Relaxed structures: Ba2SrBi2

In Ba2SrBi2, every Bi atom was replaced by As or Sb. Each began in the structure of Ba2SrBi2, and the atoms and the lattice relaxed within its symmetry.

Ba2SrBi2 (P-3m1), relaxed in vdW-DF2 (VASP):
{"group": "P-3m1", "cell": {"a": 5.997, "c": 7.777}, "sites": [["Ba", "2d", "1/3", "2/3", 0.3079], ["Bi", "2d", "1/3", "2/3", 0.792], ["Sr", "1a", 0, 0, 0]]}

Ba2SrAs2 (P-3m1), relaxed in vdW-DF2 (VASP):
{"group": "P-3m1", "cell": {"a": 5.545, "c": 7.443}, "sites": [["As", "2d", "1/3", "2/3", 0.7899], ["Ba", "2d", "1/3", "2/3", 0.3117], ["Sr", "1a", 0, 0, 0]]}

Ba2SrSb2 (P-3m1), relaxed in r2SCAN (our DFT code):
{"group": "P-3m1", "cell": {"a": 5.797, "c": 7.397}, "sites": [["Ba", "2d", "1/3", "2/3", 0.3033], ["Sb", "2d", "1/3", "2/3", 0.795], ["Sr", "1a", 0, 0, 0]]}

Ba2SrSb2 (P-3m1), relaxed in vdW-DF2 (VASP):
{"group": "P-3m1", "cell": {"a": 5.898, "c": 7.657}, "sites": [["Ba", "2d", "1/3", "2/3", 0.3076], ["Sb", "2d", "1/3", "2/3", 0.7917], ["Sr", "1a", 0, 0, 0]]}

Ba2SrSb2 (P-3m1), held on the lattice of Ba2SrBi2, relaxed in r2SCAN (our DFT code):
{"group": "P-3m1", "cell": {"a": 5.889, "c": 7.512}, "sites": [["Ba", "2d", "1/3", "2/3", 0.3012], ["Sb", "2d", "1/3", "2/3", 0.7933], ["Sr", "1a", 0, 0, 0]]}

Ba2SrSb2 (P-3m1), held on the lattice of Ba2SrBi2, relaxed in PBEsol (our DFT code):
{"group": "P-3m1", "cell": {"a": 5.823, "c": 7.335}, "sites": [["Ba", "2d", "1/3", "2/3", 0.2993], ["Sb", "2d", "1/3", "2/3", 0.7962], ["Sr", "1a", 0, 0, 0]]}

Ba2SrSb2 (P-3m1), held on the lattice of Ba2SrBi2, relaxed in vdW-DF2 (VASP):
{"group": "P-3m1", "cell": {"a": 5.995, "c": 7.783}, "sites": [["Ba", "2d", "1/3", "2/3", 0.3059], ["Sb", "2d", "1/3", "2/3", 0.7896], ["Sr", "1a", 0, 0, 0]]}
